Relaxed structures from a DFT study of the aqueous equilibrium [Cu(H2O)6]²⁺ + C3H6NO3⁻ ⇌ [Cu(C3H6NO3)(H2O)4]⁺ + 2 H2O; ligand, in any protonation state: L-serinate

They can include metastable forms and fragments. Learned potentials proposed many of the starting structures.

A dissolved species (3 C, 1 Cu, 12 H, 1 N and 6 O atoms, charge +1, doublet), relaxed in B3LYP-D4 in a continuum of water:
23
pbc="F F F"
Cu 0.093 0.183 -1.324
N 0.838 0.898 0.391
C 1.211 -0.224 1.289
C 0.241 -0.395 2.452
O -1.032 -0.828 1.969
C 1.336 -1.527 0.478
O 0.906 -1.495 -0.737
O 1.82 -2.531 1.008
H 0.175 1.537 0.839
H 1.664 1.455 0.157
H 2.197 -0.022 1.734
H 0.146 0.566 2.985
H 0.659 -1.141 3.145
O -0.199 -0.578 -3.181
O -1.996 -0.242 -0.52
O -0.462 1.991 -2.102
H -2.564 0.543 -0.521
H -0.183 -1.55 -3.2
H 0.024 2.242 -2.905
H -1.793 -0.418 0.429
H -1.65 -0.897 2.712
H -1.041 -0.322 -3.594
H -0.39 2.756 -1.506

A dissolved species (3 C, 1 Cu, 14 H, 1 N and 7 O atoms, charge +1, doublet), relaxed in B3LYP-D4 in a continuum of water:
26
pbc="F F F"
Cu 0.482 -0.925 0.388
N -0.743 0.629 0.728
C -1.575 0.906 -0.469
C -1.219 2.232 -1.129
O 0.109 2.167 -1.652
C -1.475 -0.257 -1.477
O -0.611 -1.175 -1.224
O -2.212 -0.259 -2.47
H -1.335 0.387 1.526
H -0.201 1.45 1.009
H -2.631 0.978 -0.171
H -1.3 3.04 -0.382
H -1.94 2.427 -1.937
O -0.871 -2.392 1.74
O 1.649 -0.672 2.069
O 1.601 -2.57 -0.086
O 2.092 0.525 -0.653
H 2.519 0.071 -1.395
H 2.532 -2.495 0.183
H 2.202 0.124 1.998
H -0.366 -3.125 2.125
H 0.359 3.037 -1.999
H 1.137 -0.56 2.887
H 1.471 1.165 -1.07
H 1.618 -2.75 -1.04
H -1.29 -1.96 2.501

A dissolved species (3 C, 1 Cu, 16 H, 1 N and 8 O atoms, charge +1, doublet), relaxed in B3LYP-D4 in a continuum of water:
29
pbc="F F F"
Cu 0.511 1.049 -0.285
N -0.194 -0.705 -1.029
C -0.975 -1.695 -0.247
C -0.113 -2.461 0.745
O 0.429 -1.599 1.757
C -2.278 -1.098 0.339
O -2.871 -1.777 1.204
O -2.702 -0.004 -0.143
H 0.624 -1.178 -1.425
H -0.755 -0.417 -1.836
H -1.334 -2.467 -0.953
H 0.714 -2.948 0.201
H -0.73 -3.24 1.212
O 2.125 0.143 0.589
O 1.338 2.867 0.18
O -1.206 1.989 -0.827
O -0.382 1.035 1.952
O 1.663 1.307 -2.335
H 0.744 -2.137 2.5
H -1.879 1.255 -0.643
H 2.722 -0.272 -0.054
H 1.727 -0.598 1.113
H 1.951 2.81 0.932
H 0.672 3.525 0.438
H -1.248 2.169 -1.78
H -0.276 0.079 2.136
H -1.339 1.184 1.936
H 1.81 2.244 -2.542
H 1.249 0.943 -3.133

A dissolved species (3 C, 1 Cu, 10 H, 1 N and 5 O atoms, charge +1, doublet), relaxed in B3LYP-D4 in a continuum of water:
20
pbc="F F F"
Cu 0.05 0.865 -0.8
N -0.866 -0.907 -0.728
C -1.142 -1.03 0.721
C 0.181 -1.296 1.443
O 1.071 -0.22 1.128
C -1.731 0.312 1.191
O -1.339 1.34 0.513
O -2.479 0.368 2.169
H -1.734 -0.891 -1.271
H -0.302 -1.69 -1.072
H -1.843 -1.847 0.943
H 0.596 -2.254 1.093
H 0.006 -1.356 2.529
O 0.712 2.755 -0.826
O 1.379 0.434 -2.265
H 2.174 -0.019 -1.931
H 0.614 3.228 0.018
H 1.024 -0.153 -2.955
H 1.99 -0.519 1.2
H 1.637 2.878 -1.1

A dissolved species with 12 outer waters (3 C, 1 Cu, 38 H, 1 N and 19 O atoms, charge +1, doublet), relaxed in B3LYP-D4 in a continuum of water:
62
pbc="F F F"
Cu -0.253 -0.497 0.351
N -1.679 0.896 0.524
C -2.383 1.111 -0.758
C -2.042 2.461 -1.403
O -0.668 2.592 -1.757
C -2.089 -0.028 -1.741
O -1.07 -0.778 -1.462
O -2.781 -0.167 -2.753
H -2.339 0.53 1.224
H -1.301 1.777 0.904
H -3.471 1.118 -0.589
H -2.281 3.258 -0.685
H -2.675 2.597 -2.292
O -1.671 -2.337 1.148
O 0.472 -0.248 2.255
O 1.149 -1.896 -0.089
O 1.339 1.252 -0.417
H 1.898 0.737 -1.04
H 1.619 -2.221 0.711
H 0.948 0.617 2.355
H -1.285 -2.85 1.891
H -0.516 2.291 -2.695
H -0.2 -0.321 2.984
H 0.688 1.764 -0.947
H 1.831 -1.521 -0.707
H -1.697 -2.931 0.368
O 5.276 -1.057 -2.682
H 5.669 -1.848 -2.282
H 5.865 -0.332 -2.416
O 2.667 -0.631 -1.907
H 3.598 -0.79 -2.189
H 2.088 -0.769 -2.691
O 0.089 4.924 -0.557
H 1.048 5.056 -0.579
H -0.073 4.127 -1.115
O 1.936 -2.529 2.482
H 2.817 -2.531 2.886
H 1.584 -1.613 2.582
O -1.303 -0.845 4.188
H -1.117 -0.589 5.104
H -1.074 -1.802 4.12
O -0.144 1.745 -4.236
H 0.095 0.792 -4.133
H -0.924 1.75 -4.81
O -0.5 -3.373 3.446
H -0.6 -4.247 3.85
H 0.454 -3.273 3.222
O -1.673 -3.501 -1.399
H -0.888 -4.041 -1.577
H -1.399 -2.582 -1.61
O 1.774 2.075 2.071
H 1.82 1.871 1.101
H 2.68 2.236 2.374
O 0.571 -0.851 -3.657
H 0.393 -1.575 -4.276
H -0.052 -0.978 -2.902
O -3.491 -0.68 2.392
H -3.023 -1.361 1.858
H -2.905 -0.603 3.171
O -0.628 3.482 1.77
H -0.402 4.047 0.999
H 0.232 3.088 2.025
